Relaxed crystal structures

BeNiHfS4 (I4/mcm), relaxed in r2SCAN+rVV10:
{"group": "I4/mcm", "cell": {"a": 6.263, "c": 11.623}, "sites": [["Be", "4b", 0, 0.5, 0.25], ["Ni", "4d", 0, 0.5, 0], ["Hf", "4c", 0, 0, 0], ["S", "16l", 0.1777, 0.6777, 0.1278]]}

BeNiHfS4 (P4122), relaxed in r2SCAN+rVV10:
{"group": "P4_122", "cell": {"a": 7.003, "c": 9.9}, "sites": [["Ni", "4a", 0, 0.248, 0], ["Hf", "4b", 0.5, 0.23, 0], ["Be", "4c", 0.2441, 0.2441, 0.375], ["S", "8d", 0.004, 0.2373, 0.2447], ["S", "8d", 0.502, 0.2463, 0.2543]]}

BeNiHfS4 (Pnma), relaxed in r2SCAN+rVV10:
{"group": "Pnma", "cell": {"a": 12.182, "b": 7.095, "c": 5.746}, "sites": [["Ni", "4a", 0, 0, 0], ["Hf", "4c", 0.2596, 0.25, 1.0158], ["Be", "4c", 0.0797, 0.25, 0.423], ["S", "4c", 0.0843, 0.25, 0.7796], ["S", "4c", 0.4299, 0.25, 0.2591], ["S", "8d", 0.1592, 0.0118, 0.2658]]}

BeNiHfS4 (P3m1), relaxed in r2SCAN+rVV10:
{"group": "P3m1", "cell": {"a": 3.513, "c": 11.892}, "sites": [["Hf", "1a", 0, 0, 0.5], ["S", "1b", "1/3", "2/3", 0.3777], ["Be", "1b", "1/3", "2/3", 0.0901], ["S", "1c", "2/3", "1/3", 0.1323], ["S", "1c", "2/3", "1/3", 0.6298], ["Ni", "1c", "2/3", "1/3", 0.8246], ["S", "1b", "1/3", "2/3", 0.8975]]}

BeNiHfS4 (P3m1), relaxed in r2SCAN+rVV10:
{"group": "P3m1", "cell": {"a": 3.532, "c": 125.184}, "sites": [["Hf", "1a", 0, 0, 0.0121], ["Hf", "1a", 0, 0, 0.0596], ["Hf", "1a", 0, 0, 0.1071], ["Hf", "1a", 0, 0, 0.1546], ["Hf", "1a", 0, 0, 0.2021], ["Hf", "1a", 0, 0, 0.2496], ["Hf", "1a", 0, 0, 0.2971], ["Hf", "1a", 0, 0, 0.3446], ["Hf", "1a", 0, 0, 0.3921], ["Hf", "1a", 0, 0, 0.4395], ["Hf", "1a", 0, 0, 0.4867], ["S", "1b", "1/3", "2/3", 0.0003], ["S", "1b", "1/3", "2/3", 0.0478], ["S", "1b", "1/3", "2/3", 0.0953], ["S", "1b", "1/3", "2/3", 0.1428], ["S", "1b", "1/3", "2/3", 0.1903], ["S", "1b", "1/3", "2/3", 0.2378], ["S", "1b", "1/3", "2/3", 0.2852], ["S", "1b", "1/3", "2/3", 0.3327], ["S", "1b", "1/3", "2/3", 0.3802], ["S", "1b", "1/3", "2/3", 0.4277], ["S", "1b", "1/3", "2/3", 0.475], ["S", "1c", "2/3", "1/3", 0.0239], ["S", "1c", "2/3", "1/3", 0.0714], ["S", "1c", "2/3", "1/3", 0.1189], ["S", "1c", "2/3", "1/3", 0.1664], ["S", "1c", "2/3", "1/3", 0.2139], ["S", "1c", "2/3", "1/3", 0.2614], ["S", "1c", "2/3", "1/3", 0.3089], ["S", "1c", "2/3", "1/3", 0.3564], ["S", "1c", "2/3", "1/3", 0.4039], ["S", "1c", "2/3", "1/3", 0.4514], ["S", "1c", "2/3", "1/3", 0.4996], ["Ni", "1a", 0, 0, 0.5106], ["Ni", "1a", 0, 0, 0.5315], ["Ni", "1a", 0, 0, 0.5526], ["Ni", "1a", 0, 0, 0.5736], ["Ni", "1a", 0, 0, 0.5947], ["Ni", "1a", 0, 0, 0.6158], ["Ni", "1a", 0, 0, 0.6368], ["Ni", "1a", 0, 0, 0.6579], ["Ni", "1a", 0, 0, 0.6789], ["Ni", "1a", 0, 0, 0.7005], ["S", "1b", "1/3", "2/3", 0.5207], ["S", "1c", "2/3", "1/3", 0.5419], ["S", "1b", "1/3", "2/3", 0.5629], ["S", "1c", "2/3", "1/3", 0.584], ["S", "1b", "1/3", "2/3", 0.6051], ["S", "1c", "2/3", "1/3", 0.6262], ["S", "1b", "1/3", "2/3", 0.6472], ["S", "1c", "2/3", "1/3", 0.6682], ["S", "1b", "1/3", "2/3", 0.6891], ["S", "1c", "2/3", "1/3", 0.7092], ["Be", "1c", "2/3", "1/3", 0.7258], ["Be", "1b", "1/3", "2/3", 0.748], ["Be", "1a", 0, 0, 0.7701], ["Be", "1c", "2/3", "1/3", 0.7923], ["Be", "1b", "1/3", "2/3", 0.8145], ["Be", "1a", 0, 0, 0.8367], ["Be", "1c", "2/3", "1/3", 0.8588], ["Be", "1b", "1/3", "2/3", 0.881], ["Be", "1a", 0, 0, 0.9032], ["Be", "1c", "2/3", "1/3", 0.9254], ["Be", "1b", "1/3", "2/3", 0.9476], ["S", "1b", "1/3", "2/3", 0.7312], ["S", "1a", 0, 0, 0.7533], ["S", "1c", "2/3", "1/3", 0.7755], ["S", "1b", "1/3", "2/3", 0.7977], ["S", "1a", 0, 0, 0.8199], ["S", "1c", "2/3", "1/3", 0.8421], ["S", "1b", "1/3", "2/3", 0.8642], ["S", "1a", 0, 0, 0.8864], ["S", "1c", "2/3", "1/3", 0.9086], ["S", "1b", "1/3", "2/3", 0.9308], ["S", "1a", 0, 0, 0.9528], ["Ni", "1a", 0, 0, 0.9708], ["S", "1c", "2/3", "1/3", 0.9764]]}

BeNiHfS4 (Pnma), no spin, relaxed in r2SCAN+rVV10:
{"group": "Pnma", "cell": {"a": 11.929, "b": 6.968, "c": 5.723}, "sites": [["Hf", "4a", 0, 0, 0], ["Ni", "4c", 0.2586, 0.25, 0.9887], ["Be", "4c", 0.0953, 0.25, 0.3965], ["S", "4c", 0.0964, 0.25, 0.7592], ["S", "4c", 0.4244, 0.25, 0.2196], ["S", "8d", 0.1744, 0.0109, 0.2492]]}

BeNiHfS4 (Pnma), no spin, relaxed in r2SCAN+rVV10:
{"group": "Pnma", "cell": {"a": 12.464, "b": 6.819, "c": 5.799}, "sites": [["Ni", "4a", 0, 0, 0], ["Hf", "4c", 0.2555, 0.25, 0.071], ["Be", "4c", 0.0796, 0.25, 0.4536], ["S", "4c", 0.0799, 0.25, 0.8169], ["S", "4c", 0.4412, 0.25, 0.2715], ["S", "8d", 0.1646, 0.0085, 0.3256]]}

BeNiHfS4 (R-3m), relaxed in r2SCAN+rVV10:
{"group": "R-3m", "cell": {"a": 3.566, "c": 70.94}, "sites": [["Be", "6c", 0, 0, 0.1782], ["Ni", "6c", 0, 0, 0.3228], ["Hf", "6c", 0, 0, 0.2504], ["S", "6c", 0, 0, 0.0622], ["S", "6c", 0, 0, 0.1474], ["S", "6c", 0, 0, 0.354], ["S", "6c", 0, 0, 0.4369]]}

NiS (P-3m1), relaxed in r2SCAN+rVV10:
{"group": "P-3m1", "cell": {"a": 3.593, "c": 5.732}, "sites": [["Ni", "2d", "1/3", "2/3", 0.1341], ["S", "2d", "1/3", "2/3", 0.7503]]}
